Relaxed structures: P42/mnm TaO2(100) on R-3m GeSb2Te4(0001)

8 cells of TaO2(100) on 7 of GeSb2Te4(0001), with [01-1] along [41-50]; the film is strained by −1.2% and −1.4% in the plane and +1.7% along its normal. The learned potential PET-MAD placed the film on the substrate, for up to three pairs of terminations. DFT then relaxed up to 6 Å on each side of the interface, with the rest of the substrate held and the rest of the film rigid, and the same atoms of each slab alone.

The strained slab of P42/mnm TaO2(100) alone (80 O and 40 Ta atoms), relaxed in r2SCAN+rVV10:
120
Lattice="-2.1299 11.0674 0 -8.5197 -7.3783 0 0 0 25.6" pbc="T T F"
O -9.512 -2.153 6.564
O -10.518 3.501 6.594
O -3.036 3.455 6.564
O -8.48 5.25 6.59
O -7.5 -0.101 6.845
O -5.352 1.754 6.843
O -6.422 7.243 6.813
O -4.256 9.116 6.811
Ta -8.223 -1.638 7.827
Ta -3.73 2.254 7.828
Ta -7.163 5.736 7.835
Ta -2.662 9.637 7.835
Ta -6.057 0.4 7.938
Ta -4.99 7.777 7.907
Ta -1.795 4.088 8.038
Ta -9.248 4.088 8.064
O -8.363 -3.461 8.645
O -6.25 -1.528 8.558
O -4.121 0.318 8.561
O -9.346 2.106 8.609
O -1.908 2.131 8.648
O -7.275 3.898 8.611
O -5.199 5.872 8.589
O -3.075 7.712 8.589
O -5.773 -4.274 9.235
O -8.978 -0.597 9.232
O -1.469 -0.548 9.236
O -4.654 3.152 9.231
O -3.676 -2.346 9.281
O -2.676 5.106 9.315
O -7.959 -6.011 9.404
O -6.835 1.3 9.363
Ta -5.546 -2.448 10.306
Ta -3.307 -0.51 10.307
Ta -8.739 1.208 10.343
Ta -6.473 3.172 10.344
Ta -4.526 4.926 10.329
Ta -2.232 6.913 10.328
Ta -7.529 -4.162 10.368
Ta -1.327 1.207 10.369
O -5.194 -0.594 11.228
O -8.379 3.085 11.243
O -0.932 3.094 11.244
O -4.137 6.792 11.227
O -7.343 -2.351 11.262
O -3.147 1.283 11.262
O -6.33 4.981 11.261
O -2.029 8.705 11.263
O -6.823 -5.222 11.831
O -4.643 -3.343 11.799
O -2.554 -1.532 11.801
O -7.835 0.352 11.834
O -0.383 0.359 11.836
O -5.752 2.151 11.829
O -3.581 4.044 11.797
O -1.497 5.852 11.8
Ta -8.159 -1.473 12.815
Ta -6.029 0.371 12.815
Ta -3.899 2.216 12.815
Ta -9.224 4.06 12.815
Ta -1.769 4.06 12.815
Ta -7.094 5.905 12.815
Ta -4.964 7.75 12.815
Ta -2.834 9.594 12.815
O -8.496 -3.243 13.859
O -6.366 -1.398 13.859
O -4.236 0.446 13.859
O -9.561 2.291 13.859
O -2.106 2.291 13.859
O -7.431 4.136 13.859
O -5.301 5.98 13.859
O -3.171 7.825 13.859
O -7.934 -6.036 14.351
O -5.804 -4.191 14.351
O -3.674 -2.347 14.351
O -8.999 -0.502 14.351
O -1.544 -0.502 14.351
O -6.869 1.342 14.351
O -4.739 3.187 14.351
O -2.609 5.032 14.351
Ta -7.634 -4.224 15.316
Ta -5.504 -2.379 15.316
Ta -3.374 -0.534 15.316
Ta -8.699 1.31 15.316
Ta -1.244 1.31 15.316
Ta -6.569 3.155 15.316
Ta -4.439 4.999 15.316
Ta -2.309 6.844 15.316
O -7.348 -2.408 16.339
O -5.219 -0.564 16.339
O -3.089 1.281 16.339
O -8.413 3.125 16.339
O -0.959 3.125 16.339
O -6.283 4.97 16.339
O -4.154 6.814 16.339
O -2.024 8.659 16.339
O -6.908 -5.066 17.031
O -4.778 -3.221 17.031
O -2.648 -1.377 17.031
O -7.973 0.468 17.031
O -0.518 0.468 17.031
O -5.843 2.313 17.031
O -3.713 4.157 17.031
O -1.583 6.002 17.031
Ta -8.19 -1.428 17.73
Ta -6.06 0.416 17.73
Ta -3.93 2.261 17.73
Ta -9.255 4.105 17.73
Ta -1.801 4.105 17.73
Ta -7.125 5.95 17.73
Ta -4.995 7.794 17.73
Ta -2.865 9.639 17.73
O -8.977 -2.674 18.99
O -6.847 -0.829 18.99
O -4.717 1.015 18.99
O -10.042 2.86 18.99
O -2.587 2.86 18.99
O -7.912 4.704 18.99
O -5.782 6.549 18.99
O -3.652 8.394 18.99
